Relaxed structures from a DFT study of the reaction O-H* + Hf(NMe2)4 → O-Hf(NMe2)3* + HNMe2 (first ligand exchange) on AlN(10-10), with one OH on each top Al and one H on each top N

They can include metastable forms and reference structures, such as a clean host or a free molecule. Learned potentials proposed many of the starting structures, and made any amorphous part.

A slab (Al48H24N48O12), relaxed in r2SCAN+rVV10 with the first 66 atoms held:
132
Lattice="10.556 0 0 -4.6852 8.7729 0 0 0 32.5" pbc="T T F"
H 3.759 1.331 6
H 6.495 2.793 6.001
H -1.322 4.256 6
H 1.415 5.717 6.001
H 4.154 7.18 6
H -3.665 8.642 6.001
O 1.744 0.235 6.521
O 4.482 1.697 6.521
O 7.219 3.159 6.521
O -0.599 4.622 6.521
O 2.139 6.083 6.521
O 4.877 7.546 6.521
H 8.129 1.276 7.295
H 0.311 2.738 7.295
H 3.049 4.2 7.295
H 5.787 5.662 7.295
H -2.032 7.125 7.295
H 0.706 8.587 7.295
Al 1.382 0.71 8.15
N 8.305 0.917 8.241
Al 4.12 2.172 8.15
N 0.487 2.38 8.241
Al 6.857 3.634 8.15
N 3.225 3.842 8.241
Al -0.961 5.096 8.15
N 5.963 5.304 8.241
Al 1.777 6.558 8.15
N -1.856 6.766 8.241
Al 4.515 8.021 8.15
N 0.882 8.228 8.241
Al 6.636 0.75 9.088
N 3.014 0.944 9.072
Al -1.182 2.212 9.088
N 5.751 2.406 9.072
Al 1.556 3.675 9.088
N 8.489 3.868 9.072
Al 4.293 5.137 9.088
N 0.671 5.33 9.072
Al -3.525 6.599 9.088
N 3.409 6.792 9.072
Al -0.787 8.061 9.088
N -4.409 8.254 9.072
Al 0 -0.001 10.861
N 6.924 0.212 10.868
Al 2.738 1.462 10.861
N -0.894 1.675 10.868
Al 5.475 2.924 10.861
N 1.844 3.137 10.868
Al -2.343 4.386 10.861
N 4.582 4.599 10.868
Al 0.395 5.848 10.861
N -3.237 6.061 10.868
Al 3.133 7.31 10.861
N -0.499 7.523 10.868
Al 5.278 0.001 11.768
N 1.645 0.212 11.762
Al 8.015 1.463 11.768
N 4.383 1.675 11.762
Al 0.197 2.925 11.768
N 7.121 3.137 11.762
Al 2.935 4.387 11.768
N -0.697 4.599 11.762
Al 5.673 5.849 11.768
N 2.041 6.061 11.762
Al -2.145 7.311 11.768
N 4.778 7.523 11.762
Al 1.368 0.731 13.552
N 8.293 0.944 13.558
Al 4.106 2.194 13.552
N 0.475 2.406 13.557
Al 6.844 3.656 13.552
N 3.213 3.868 13.557
Al -0.974 5.118 13.552
N 5.95 5.33 13.558
Al 1.763 6.58 13.552
N -1.868 6.792 13.557
Al 4.501 8.042 13.552
N 0.87 8.254 13.558
Al 6.647 0.731 14.458
N 3.014 0.943 14.452
Al -1.171 2.193 14.458
N 5.752 2.405 14.452
Al 1.567 3.655 14.458
N -2.066 3.867 14.452
Al 4.304 5.118 14.458
N 0.672 5.33 14.452
Al -3.514 6.58 14.458
N 3.409 6.792 14.452
Al -0.776 8.042 14.458
N -4.409 8.254 14.452
Al -0.011 0.02 16.231
N 6.924 0.213 16.246
Al 2.727 1.482 16.231
N -0.894 1.675 16.246
Al 5.465 2.945 16.231
N 1.843 3.138 16.246
Al -2.354 4.407 16.231
N 4.581 4.6 16.246
Al 0.384 5.869 16.231
N -3.237 6.062 16.246
Al 3.122 7.331 16.231
N -0.499 7.524 16.245
N 1.66 0.188 17.078
N 4.398 1.65 17.078
N 7.135 3.112 17.078
N -0.683 4.574 17.078
N 2.055 6.036 17.078
N 4.793 7.498 17.078
Al 8.025 1.44 17.168
Al 0.207 2.902 17.167
Al 2.944 4.364 17.167
Al 5.683 5.827 17.167
Al -2.136 7.289 17.167
Al 0.602 8.75 17.168
H 1.46 0.534 18.024
H 4.198 1.996 18.024
H 6.935 3.457 18.024
H -0.883 4.92 18.024
H 1.855 6.381 18.024
H 4.593 7.844 18.024
O 8.219 0.877 18.797
O 0.401 2.339 18.797
O 3.138 3.8 18.796
O 5.875 5.262 18.797
O -1.941 6.725 18.797
O 0.793 8.185 18.797
H 8.925 1.275 19.317
H 1.109 2.737 19.316
H 3.845 4.198 19.316
H 6.581 5.66 19.318
H -1.232 7.123 19.314
H 1.496 8.584 19.32

A slab (Al48C8H48HfN52O12), relaxed in r2SCAN+rVV10 with the first 66 atoms held:
169
Lattice="10.556 0 0 -4.6852 8.7729 0 0 0 32.5" pbc="T T F"
H 3.759 1.331 6
H 6.495 2.793 6.001
H -1.322 4.256 6
H 1.415 5.717 6.001
H 4.154 7.18 6
H -3.665 8.642 6.001
O 1.744 0.235 6.521
O 4.482 1.697 6.521
O 7.219 3.159 6.521
O -0.599 4.622 6.521
O 2.139 6.083 6.521
O 4.877 7.546 6.521
H 8.129 1.276 7.295
H 0.311 2.738 7.295
H 3.049 4.2 7.295
H 5.787 5.662 7.295
H -2.032 7.125 7.295
H 0.706 8.587 7.295
Al 1.382 0.71 8.15
N 8.305 0.917 8.241
Al 4.12 2.172 8.15
N 0.487 2.38 8.241
Al 6.857 3.634 8.15
N 3.225 3.842 8.241
Al -0.961 5.096 8.15
N 5.963 5.304 8.241
Al 1.777 6.558 8.15
N -1.856 6.766 8.241
Al 4.515 8.021 8.15
N 0.882 8.228 8.241
Al 6.636 0.75 9.088
N 3.014 0.944 9.072
Al -1.182 2.212 9.088
N 5.751 2.406 9.072
Al 1.556 3.675 9.088
N 8.489 3.868 9.072
Al 4.293 5.137 9.088
N 0.671 5.33 9.072
Al -3.525 6.599 9.088
N 3.409 6.792 9.072
Al -0.787 8.061 9.088
N -4.409 8.254 9.072
Al 0 -0.001 10.861
N 6.924 0.212 10.868
Al 2.738 1.462 10.861
N -0.894 1.675 10.868
Al 5.475 2.924 10.861
N 1.844 3.137 10.868
Al -2.343 4.386 10.861
N 4.582 4.599 10.868
Al 0.395 5.848 10.861
N -3.237 6.061 10.868
Al 3.133 7.31 10.861
N -0.499 7.523 10.868
Al 5.278 0.001 11.768
N 1.645 0.212 11.762
Al 8.015 1.463 11.768
N 4.383 1.675 11.762
Al 0.197 2.925 11.768
N 7.121 3.137 11.762
Al 2.935 4.387 11.768
N -0.697 4.599 11.762
Al 5.673 5.849 11.768
N 2.041 6.061 11.762
Al -2.145 7.311 11.768
N 4.778 7.523 11.762
Al 4.108 2.195 13.549
Al 4.501 8.041 13.55
Al 1.367 0.73 13.551
N 8.295 0.946 13.556
N 0.472 2.405 13.558
Al 6.847 3.658 13.556
N 3.212 3.868 13.552
Al -0.976 5.118 13.555
N 5.956 5.332 13.561
Al 1.761 6.578 13.553
N -1.871 6.79 13.56
N 0.869 8.252 13.556
N 3.018 0.942 14.442
N 5.755 2.404 14.448
N 3.408 6.791 14.446
N 6.146 8.25 14.449
Al 6.648 0.731 14.451
Al -1.174 2.197 14.462
Al 1.567 3.657 14.452
N -2.065 3.875 14.469
Al 4.305 5.118 14.451
N 0.668 5.329 14.458
Al -3.51 6.577 14.475
Al -0.777 8.038 14.455
Al 10.535 0.02 16.222
N 6.927 0.211 16.235
Al 2.729 1.487 16.216
Al 5.466 2.947 16.228
N 1.846 3.141 16.233
N 4.583 4.597 16.226
Al 0.385 5.863 16.243
Al 3.124 7.326 16.227
N -0.504 7.517 16.243
N 9.653 1.678 16.25
Al -2.349 4.407 16.259
N -3.227 6.068 16.284
N 1.649 0.2 17.045
N 4.4 1.644 17.068
N 7.131 3.113 17.087
N -0.677 4.572 17.124
N 2.061 6.03 17.075
N 4.793 7.495 17.073
Al 0.608 8.752 17.139
Al 8.014 1.441 17.169
Al 0.221 2.891 17.162
Al 2.954 4.361 17.158
Al 5.67 5.813 17.185
Al -2.138 7.323 17.181
H 1.448 0.577 17.98
H 4.191 1.988 18.015
H 6.917 3.463 18.03
H 1.869 6.372 18.024
H 4.59 7.846 18.016
H -0.838 4.874 18.094
O 0.771 8.106 18.744
O 8.144 0.841 18.79
O 0.482 2.257 18.755
O 3.162 3.784 18.78
O 5.812 5.174 18.773
O -1.783 7.09 18.893
H -0.876 7.45 19.054
H 3.928 4.16 19.236
H 1.18 2.654 19.29
H 8.796 1.224 19.384
H 1.355 8.532 19.38
H 6.145 5.694 19.561
H 2.591 0.757 19.814
H -4.245 8.416 19.802
H 4.752 7.6 20.046
H 0.938 4.577 20.06
H 4.206 1.392 20.172
H -1.245 3.056 20.152
C 5.712 7.852 20.524
C 3.302 0.946 20.623
N -0.962 4.999 20.935
C -1.553 3.682 21
H 7.908 3.749 20.988
C 0.482 4.992 20.972
N 6.405 6.658 20.97
H 0.866 6.013 21.076
Hf -2.059 6.692 21.231
H 2.865 1.729 21.267
H 4.632 5.565 21.347
N -1.083 8.512 21.351
H 5.471 8.539 21.353
H 0.874 4.403 21.819
H 5.569 0.314 21.884
H -1.265 3.141 21.918
C 5.547 5.894 21.866
H 6.064 5.007 22.235
C 4.618 0 22.349
H 5.235 6.485 22.738
H 0.127 7.881 22.948
H 4.322 0.809 23.036
N -2.117 6.417 23.26
H -3.308 8.149 23.378
H -0.918 4.727 23.541
C -2.815 7.423 24.034
C -1.471 5.463 24.125
H -3.589 6.981 24.681
H -2.13 7.985 24.687
H -2.195 4.924 24.758
H -0.76 5.951 24.813

A slab (Al48C8H48HfN52O12), relaxed in r2SCAN+rVV10 with the first 66 atoms held:
169
Lattice="10.556 0 0 -4.6852 8.7729 0 0 0 32.5" pbc="T T F"
H 3.759 1.331 6
H 6.495 2.793 6.001
H -1.322 4.256 6
H 1.415 5.717 6.001
H 4.154 7.18 6
H -3.665 8.642 6.001
O 1.744 0.235 6.521
O 4.482 1.697 6.521
O 7.219 3.159 6.521
O -0.599 4.622 6.521
O 2.139 6.083 6.521
O 4.877 7.546 6.521
H 8.129 1.276 7.295
H 0.311 2.738 7.295
H 3.049 4.2 7.295
H 5.787 5.662 7.295
H -2.032 7.125 7.295
H 0.706 8.587 7.295
Al 1.382 0.71 8.15
N 8.305 0.917 8.241
Al 4.12 2.172 8.15
N 0.487 2.38 8.241
Al 6.857 3.634 8.15
N 3.225 3.842 8.241
Al -0.961 5.096 8.15
N 5.963 5.304 8.241
Al 1.777 6.558 8.15
N -1.856 6.766 8.241
Al 4.515 8.021 8.15
N 0.882 8.228 8.241
Al 6.636 0.75 9.088
N 3.014 0.944 9.072
Al -1.182 2.212 9.088
N 5.751 2.406 9.072
Al 1.556 3.675 9.088
N 8.489 3.868 9.072
Al 4.293 5.137 9.088
N 0.671 5.33 9.072
Al -3.525 6.599 9.088
N 3.409 6.792 9.072
Al -0.787 8.061 9.088
N -4.409 8.254 9.072
Al 0 -0.001 10.861
N 6.924 0.212 10.868
Al 2.738 1.462 10.861
N -0.894 1.675 10.868
Al 5.475 2.924 10.861
N 1.844 3.137 10.868
Al -2.343 4.386 10.861
N 4.582 4.599 10.868
Al 0.395 5.848 10.861
N -3.237 6.061 10.868
Al 3.133 7.31 10.861
N -0.499 7.523 10.868
Al 5.278 0.001 11.768
N 1.645 0.212 11.762
Al 8.015 1.463 11.768
N 4.383 1.675 11.762
Al 0.197 2.925 11.768
N 7.121 3.137 11.762
Al 2.935 4.387 11.768
N -0.697 4.599 11.762
Al 5.673 5.849 11.768
N 2.041 6.061 11.762
Al -2.145 7.311 11.768
N 4.778 7.523 11.762
Al 1.764 6.582 13.548
Al 1.367 0.729 13.555
N 8.296 0.943 13.555
Al 4.104 2.192 13.553
N 0.473 2.403 13.557
Al 6.842 3.657 13.551
N 3.212 3.866 13.553
Al -0.975 5.118 13.55
N 5.955 5.335 13.562
N -1.872 6.79 13.562
Al 4.506 8.042 13.555
N 0.867 8.254 13.556
Al 6.649 0.732 14.449
N 5.752 2.404 14.446
Al 4.303 5.12 14.45
N 0.674 5.328 14.442
N 3.41 6.794 14.446
N 3.011 0.942 14.458
Al 9.385 2.191 14.46
Al 1.568 3.652 14.453
N 8.488 3.868 14.451
Al -3.511 6.58 14.48
Al -0.78 8.043 14.456
N -4.405 8.254 14.467
N 6.929 0.213 16.232
Al 2.724 1.475 16.243
N -0.893 1.671 16.249
Al 5.461 2.954 16.222
N 1.84 3.129 16.238
Al 8.197 4.406 16.229
N 4.576 4.603 16.224
Al 0.389 5.875 16.214
Al 3.126 7.329 16.227
N -0.5 7.528 16.241
Al -0.005 0.015 16.253
N -3.233 6.066 16.29
N -0.684 4.583 17.05
N 1.667 0.175 17.122
N 4.4 1.657 17.071
Al 0.203 2.913 17.149
N 7.135 3.109 17.068
N 2.055 6.033 17.062
N 4.789 7.498 17.085
Al 0.609 8.767 17.134
Al 8.023 1.437 17.165
Al 2.946 4.36 17.156
Al 5.663 5.817 17.19
Al -2.111 7.282 17.208
H 4.207 1.996 18.022
H 6.923 3.453 18.012
H -0.854 4.918 18.004
H 1.861 6.358 18.016
H 4.582 7.833 18.034
H 1.476 0.519 18.071
O 8.161 0.841 18.789
O 0.35 2.413 18.795
O 3.141 3.804 18.785
O 5.724 5.198 18.781
O 0.758 8.183 18.757
O -1.641 6.796 18.853
H -0.754 7.186 19.045
H 3.894 4.211 19.236
H 1.039 2.817 19.334
H 1.434 8.537 19.344
H 8.813 1.249 19.368
H 6.338 5.322 19.556
H -1.878 3.959 19.827
H 0.184 4.983 19.832
H 2.512 1.559 20.003
H 7.137 3.116 20.074
H 1.625 5.984 20.084
H 0.001 0.778 20.447
C 7.876 3.778 20.551
C 0.762 5.519 20.591
H 3.733 0.613 20.845
C 2.691 0.952 20.903
N 7.267 5.021 20.989
N -2.888 8.595 21.019
Hf -2.097 6.731 21.243
C 0.425 0.192 21.273
H 1.184 4.755 21.268
N -0.043 6.487 21.286
H 8.314 3.203 21.383
H 5.369 4.16 21.358
H 5.675 8.072 21.408
H 1.553 7.819 21.697
H 2.612 1.634 21.768
C 6.148 4.738 21.878
H 0.324 0.803 22.185
H 5.698 5.664 22.241
C 0.77 7.239 22.218
H 6.461 4.154 22.755
H 0.159 7.94 22.791
H 1.288 6.583 22.936
H -1.607 4.802 23.322
N -2.287 6.796 23.281
H -2.871 8.772 23.637
C -1.848 5.622 24.008
C -2.592 7.874 24.188
H -0.944 5.824 24.604
H -2.619 5.256 24.703
H -1.728 8.125 24.826
H -3.42 7.619 24.869

A slab (Al48C8H48HfN52O12), relaxed in r2SCAN+rVV10 with the first 66 atoms held:
169
Lattice="10.556 0 0 -4.6852 8.7729 0 0 0 32.5" pbc="T T F"
H 3.759 1.331 6
H 6.495 2.793 6.001
H -1.322 4.256 6
H 1.415 5.717 6.001
H 4.154 7.18 6
H -3.665 8.642 6.001
O 1.744 0.235 6.521
O 4.482 1.697 6.521
O 7.219 3.159 6.521
O -0.599 4.622 6.521
O 2.139 6.083 6.521
O 4.877 7.546 6.521
H 8.129 1.276 7.295
H 0.311 2.738 7.295
H 3.049 4.2 7.295
H 5.787 5.662 7.295
H -2.032 7.125 7.295
H 0.706 8.587 7.295
Al 1.382 0.71 8.15
N 8.305 0.917 8.241
Al 4.12 2.172 8.15
N 0.487 2.38 8.241
Al 6.857 3.634 8.15
N 3.225 3.842 8.241
Al -0.961 5.096 8.15
N 5.963 5.304 8.241
Al 1.777 6.558 8.15
N -1.856 6.766 8.241
Al 4.515 8.021 8.15
N 0.882 8.228 8.241
Al 6.636 0.75 9.088
N 3.014 0.944 9.072
Al -1.182 2.212 9.088
N 5.751 2.406 9.072
Al 1.556 3.675 9.088
N 8.489 3.868 9.072
Al 4.293 5.137 9.088
N 0.671 5.33 9.072
Al -3.525 6.599 9.088
N 3.409 6.792 9.072
Al -0.787 8.061 9.088
N -4.409 8.254 9.072
Al 0 -0.001 10.861
N 6.924 0.212 10.868
Al 2.738 1.462 10.861
N -0.894 1.675 10.868
Al 5.475 2.924 10.861
N 1.844 3.137 10.868
Al -2.343 4.386 10.861
N 4.582 4.599 10.868
Al 0.395 5.848 10.861
N -3.237 6.061 10.868
Al 3.133 7.31 10.861
N -0.499 7.523 10.868
Al 5.278 0.001 11.768
N 1.645 0.212 11.762
Al 8.015 1.463 11.768
N 4.383 1.675 11.762
Al 0.197 2.925 11.768
N 7.121 3.137 11.762
Al 2.935 4.387 11.768
N -0.697 4.599 11.762
Al 5.673 5.849 11.768
N 2.041 6.061 11.762
Al -2.145 7.311 11.768
N 4.778 7.523 11.762
Al 1.37 0.731 13.552
N 8.29 0.942 13.558
Al 4.105 2.192 13.554
N 0.477 2.406 13.556
Al 6.843 3.655 13.55
N 3.212 3.867 13.557
Al -0.974 5.119 13.552
N 5.951 5.33 13.553
Al 1.762 6.581 13.551
N -1.862 6.795 13.562
Al 4.502 8.043 13.551
N 0.867 8.254 13.56
N 8.49 3.864 14.445
N 3.409 6.793 14.449
N -4.408 8.255 14.449
Al 6.643 0.729 14.46
N 3.014 0.94 14.457
Al -1.171 2.192 14.452
N 5.752 2.404 14.451
Al 1.566 3.657 14.458
Al 4.306 5.119 14.452
N 0.672 5.334 14.454
Al -3.514 6.581 14.453
Al -0.773 8.042 14.475
Al -0.003 0.014 16.233
Al 2.72 1.478 16.236
N -0.891 1.669 16.236
Al 5.466 2.947 16.23
N 1.842 3.137 16.245
Al 8.2 4.408 16.222
N 4.586 4.601 16.234
Al 0.385 5.87 16.235
N -3.237 6.062 16.23
Al 3.125 7.333 16.226
N 6.914 0.21 16.252
N -0.486 7.533 16.284
N 1.664 0.177 17.092
Al 8.034 1.437 17.149
N 4.386 1.663 17.075
N 7.142 3.106 17.074
N -0.684 4.569 17.059
N 2.058 6.04 17.073
N 4.794 7.493 17.067
Al 5.285 0.008 17.198
Al 0.203 2.902 17.157
Al 2.954 4.363 17.154
Al 5.688 5.826 17.159
Al -2.137 7.272 17.188
H 1.471 0.522 18.041
H 4.176 2.011 18.019
H 6.938 3.452 18.02
H -0.91 4.914 18
H 1.891 6.327 18.041
H 4.6 7.837 18.015
O 8.204 0.773 18.747
O 0.356 2.329 18.782
O 3.174 3.825 18.782
O 5.88 5.273 18.79
O -1.977 6.615 18.764
O 0.911 8.51 18.927
H 6.479 0.113 19.153
H 1.058 2.695 19.33
H 3.887 4.223 19.296
H 6.642 5.635 19.262
H 8.797 1.188 19.38
H -1.25 6.715 19.438
H 0.676 4.971 19.573
H 5.343 2.482 19.814
H 7.092 2.724 19.993
H 1.802 6.288 19.976
C 0.974 5.685 20.359
H 0.913 0.617 20.5
C 6.161 2.505 20.544
H -2.889 7.871 20.649
N -0.115 6.522 20.807
H -1.606 5.009 20.907
H 2.087 2.757 20.972
C 1.683 0.092 21.085
N 2.944 0.818 21.065
H 5.981 3.377 21.196
H 1.385 5.071 21.176
Hf 0.054 8.607 21.161
N 6.24 1.274 21.289
H 8.332 1.366 21.629
C 2.764 2.156 21.595
H 3.712 2.695 21.641
C -1.08 5.727 21.558
H -1.832 6.367 22.023
H -3.392 8.756 22.109
C 7.376 1.296 22.179
H -0.6 5.147 22.357
H 2.333 2.135 22.608
H 7.407 0.391 22.788
H 7.347 2.163 22.859
H 1.108 6.295 23.111
N 0.251 8.211 23.164
H 4.315 1.397 23.629
C 0.836 7.071 23.827
C 4.694 0.499 24.12
H 1.752 7.353 24.374
H 0.154 6.627 24.57
H 5.615 0.782 24.654
H 3.959 0.199 24.883

A slab (Al48C8H48HfN52O12), relaxed in r2SCAN+rVV10 with the first 66 atoms held:
169
Lattice="10.556 0 0 -4.6852 8.7729 0 0 0 32.5" pbc="T T F"
H 3.759 1.331 6
H 6.495 2.793 6.001
H -1.322 4.256 6
H 1.415 5.717 6.001
H 4.154 7.18 6
H -3.665 8.642 6.001
O 1.744 0.235 6.521
O 4.482 1.697 6.521
O 7.219 3.159 6.521
O -0.599 4.622 6.521
O 2.139 6.083 6.521
O 4.877 7.546 6.521
H 8.129 1.276 7.295
H 0.311 2.738 7.295
H 3.048 4.2 7.295
H 5.787 5.662 7.295
H -2.032 7.125 7.295
H 0.706 8.587 7.295
Al 1.382 0.71 8.15
N 8.305 0.917 8.241
Al 4.12 2.172 8.15
N 0.487 2.38 8.241
Al 6.857 3.634 8.15
N 3.225 3.842 8.241
Al -0.961 5.096 8.15
N 5.963 5.304 8.241
Al 1.777 6.558 8.15
N -1.856 6.766 8.241
Al 4.515 8.02 8.15
N 0.882 8.228 8.241
Al 6.636 0.75 9.088
N 3.014 0.944 9.072
Al -1.182 2.212 9.088
N 5.751 2.406 9.072
Al 1.556 3.675 9.088
N 8.489 3.868 9.072
Al 4.293 5.137 9.088
N 0.671 5.33 9.072
Al -3.525 6.599 9.088
N 3.409 6.792 9.072
Al -0.787 8.061 9.088
N -4.409 8.254 9.072
N 6.924 0.212 10.868
Al 2.738 1.462 10.861
N -0.894 1.675 10.868
Al 5.475 2.924 10.861
N 1.844 3.137 10.868
Al -2.343 4.386 10.861
N 4.582 4.599 10.868
Al 0.395 5.848 10.861
N -3.237 6.061 10.868
Al 3.133 7.31 10.861
N -0.499 7.523 10.868
Al -4.685 8.772 10.861
Al 5.278 0 11.768
N 1.645 0.212 11.762
Al 8.015 1.463 11.768
N 4.383 1.674 11.762
Al 0.197 2.925 11.768
N 7.121 3.137 11.762
Al 2.935 4.387 11.768
N -0.697 4.599 11.762
Al 5.673 5.849 11.768
N 2.041 6.061 11.762
Al -2.145 7.311 11.768
N 4.778 7.523 11.762
Al 4.108 2.195 13.549
Al 4.501 8.041 13.55
Al 1.367 0.73 13.551
N 8.295 0.946 13.556
N 0.472 2.405 13.558
Al 6.847 3.658 13.556
N 3.212 3.868 13.552
Al -0.976 5.118 13.555
N 5.956 5.332 13.561
Al 1.762 6.578 13.552
N -1.871 6.79 13.56
N 0.869 8.252 13.556
N 3.018 0.942 14.442
N 5.755 2.404 14.448
N 3.409 6.791 14.446
N 6.146 8.25 14.449
Al 6.648 0.731 14.451
Al -1.174 2.197 14.461
Al 1.567 3.657 14.452
N -2.065 3.874 14.469
Al 4.305 5.118 14.451
N 0.668 5.329 14.457
Al -3.511 6.577 14.475
Al -0.777 8.038 14.455
Al 10.535 0.021 16.221
N 6.927 0.21 16.235
Al 2.729 1.488 16.215
N 9.653 1.678 16.25
Al 5.466 2.946 16.228
N 1.846 3.141 16.234
N 4.584 4.597 16.227
Al 0.386 5.862 16.241
Al 3.125 7.325 16.227
N -0.504 7.516 16.244
Al -2.349 4.406 16.258
N -3.226 6.067 16.285
N 1.649 0.202 17.044
N 4.4 1.643 17.07
N 7.131 3.112 17.087
N -0.676 4.572 17.121
N 2.061 6.03 17.075
N 4.793 7.495 17.072
Al 0.608 8.751 17.14
Al 8.015 1.439 17.169
Al 0.221 2.889 17.165
Al 2.955 4.36 17.16
Al 5.67 5.814 17.186
Al -2.14 7.325 17.179
H 1.451 0.579 17.979
H 4.19 1.99 18.014
H 6.918 3.46 18.031
H 1.87 6.374 18.023
H 4.589 7.847 18.015
H -0.84 4.885 18.086
O 0.775 8.105 18.745
O 8.155 0.839 18.79
O 0.479 2.243 18.755
O 3.17 3.785 18.782
O 5.81 5.181 18.778
O -1.793 7.096 18.895
H -0.886 7.451 19.062
H 3.939 4.166 19.23
H 1.152 2.659 19.307
H 8.827 1.214 19.366
H 1.37 8.525 19.375
H 6.136 5.707 19.564
H -1.593 3.309 19.67
H -4.244 8.421 19.776
H 2.56 0.756 19.898
H 0.845 4.674 19.86
H 4.745 7.635 20.063
H 4.21 1.341 20.166
C 5.718 7.879 20.518
C 3.319 0.922 20.667
C -1.731 3.734 20.675
H 7.747 3.884 20.817
C 0.418 4.864 20.858
N -1.019 4.974 20.862
N 6.4 6.681 20.971
H 0.87 5.795 21.216
Hf -2.064 6.679 21.239
H 2.942 1.715 21.335
H 5.503 8.584 21.34
H -1.409 2.958 21.39
H 4.61 5.626 21.375
N -1.063 8.478 21.378
H 0.773 4.05 21.514
H 5.625 0.214 21.844
C 5.538 5.938 21.881
H 6.042 5.042 22.246
C -0.006 8.704 22.339
H 5.249 6.537 22.756
H 0.179 7.805 22.932
H 4.434 0.747 23.037
N -2.1 6.334 23.257
H -1.119 4.497 23.422
H -3.111 8.168 23.486
C -1.587 5.25 24.057
C -2.705 7.351 24.093
H -2.382 4.76 24.643
H -3.529 6.946 24.701
H -0.835 5.599 24.784
H -1.977 7.794 24.791

A slab (Al48C6H41HfN51O12), relaxed in r2SCAN+rVV10 with the first 66 atoms held:
159
Lattice="10.556 0 0 -4.6852 8.7729 0 0 0 32.5" pbc="T T F"
H 3.759 1.331 6
H 6.495 2.793 6.001
H -1.322 4.256 6
H 1.415 5.717 6.001
H 4.154 7.18 6
H -3.665 8.642 6.001
O 1.744 0.235 6.521
O 4.482 1.697 6.521
O 7.219 3.159 6.521
O -0.599 4.622 6.521
O 2.139 6.083 6.521
O 4.877 7.546 6.521
H 8.129 1.276 7.295
H 0.311 2.738 7.295
H 3.049 4.2 7.295
H 5.787 5.662 7.295
H -2.032 7.125 7.295
H 0.706 8.587 7.295
Al 1.382 0.71 8.15
N 8.305 0.917 8.241
Al 4.12 2.172 8.15
N 0.487 2.38 8.241
Al 6.857 3.634 8.15
N 3.225 3.842 8.241
Al -0.961 5.096 8.15
N 5.963 5.304 8.241
Al 1.777 6.558 8.15
N -1.856 6.766 8.241
Al 4.515 8.021 8.15
N 0.882 8.228 8.241
Al 6.636 0.75 9.088
N 3.014 0.944 9.072
Al -1.182 2.212 9.088
N 5.751 2.406 9.072
Al 1.556 3.675 9.088
N 8.489 3.868 9.072
Al 4.293 5.137 9.088
N 0.671 5.33 9.072
Al -3.525 6.599 9.088
N 3.409 6.792 9.072
Al -0.787 8.061 9.088
N -4.409 8.254 9.072
Al 0 -0.001 10.861
N 6.924 0.212 10.868
Al 2.738 1.462 10.861
N -0.894 1.675 10.868
Al 5.475 2.924 10.861
N 1.844 3.137 10.868
Al -2.343 4.386 10.861
N 4.582 4.599 10.868
Al 0.395 5.848 10.861
N -3.237 6.061 10.868
Al 3.133 7.31 10.861
N -0.499 7.523 10.868
Al 5.278 0.001 11.768
N 1.645 0.212 11.762
Al 8.015 1.463 11.768
N 4.383 1.675 11.762
Al 0.197 2.925 11.768
N 7.121 3.137 11.762
Al 2.935 4.387 11.768
N -0.697 4.599 11.762
Al 5.673 5.849 11.768
N 2.041 6.061 11.762
Al -2.145 7.311 11.768
N 4.778 7.523 11.762
Al 1.369 0.733 13.551
N 8.289 0.943 13.56
Al 4.109 2.195 13.552
N 0.475 2.406 13.558
Al 6.845 3.654 13.555
N 3.214 3.869 13.558
Al -0.973 5.117 13.552
N 5.949 5.327 13.555
Al 1.764 6.579 13.554
N -1.869 6.79 13.552
Al 4.5 8.043 13.552
N 0.872 8.254 13.557
N 3.016 0.946 14.449
Al 7.041 6.577 14.448
Al -0.777 8.042 14.447
N -4.408 8.253 14.449
Al 6.645 0.728 14.468
Al 9.383 2.194 14.456
N 5.753 2.405 14.458
Al 1.57 3.655 14.46
N -2.064 3.869 14.457
Al 4.305 5.118 14.46
N 0.672 5.327 14.453
N 3.409 6.793 14.457
Al -0.013 0.025 16.226
Al 2.734 1.486 16.23
N 9.657 1.675 16.239
Al 5.465 2.941 16.24
N 1.854 3.142 16.249
Al -2.347 4.404 16.24
N 4.587 4.601 16.248
Al 0.382 5.864 16.233
N 7.319 6.058 16.233
Al 3.118 7.332 16.238
N -0.509 7.514 16.223
N 6.915 0.211 16.264
N 1.66 0.19 17.063
N 4.399 1.645 17.088
N 7.134 3.112 17.087
N -0.679 4.569 17.095
N 2.051 6.036 17.08
Al -2.139 7.302 17.121
N 4.792 7.501 17.079
Al 8.029 1.443 17.172
Al 0.218 2.896 17.163
Al 2.955 4.374 17.174
Al 5.689 5.835 17.156
Al 0.587 8.73 17.189
H 1.492 0.539 18.015
H 4.212 1.995 18.035
H 6.97 3.465 18.037
H 1.849 6.384 18.025
H 4.629 7.856 18.029
H -0.804 4.889 18.065
O 8.454 1.007 18.796
O 0.596 2.369 18.768
O 3.398 3.956 18.797
O 6.113 5.41 18.792
O -1.942 6.803 18.791
O 0.708 8.128 18.786
H -2.733 6.336 19.116
H -0.134 1.999 19.279
H 5.407 5.054 19.344
H 7.797 0.751 19.448
H 2.718 3.673 19.416
H -1.33 3.653 20.185
Hf -0.321 7.49 20.358
H 2.749 7.736 20.45
H 0.788 0.058 20.492
H -2.362 5.036 20.572
H 2.411 1.94 20.721
N -0.285 5.437 20.702
H 1.063 3.817 20.791
C -1.42 4.547 20.828
N -1.852 8.669 21.048
H 1.79 5.409 21.086
H -3.391 7.229 21.056
H 4.089 1.576 21.192
C -3.24 8.302 21.205
C 0.898 4.801 21.255
C 3.043 1.297 21.353
C 2.535 8.023 21.485
H 7.699 0.226 21.679
N 1.113 8.057 21.724
H -1.527 4.176 21.859
H 3.051 7.294 22.134
H -3.61 8.54 22.214
H 0.813 4.636 22.341
H 2.796 1.532 22.401
C 0.835 8.37 23.11
H -0.241 8.391 23.29
H 5.928 0.58 23.395
H 1.278 7.63 23.794
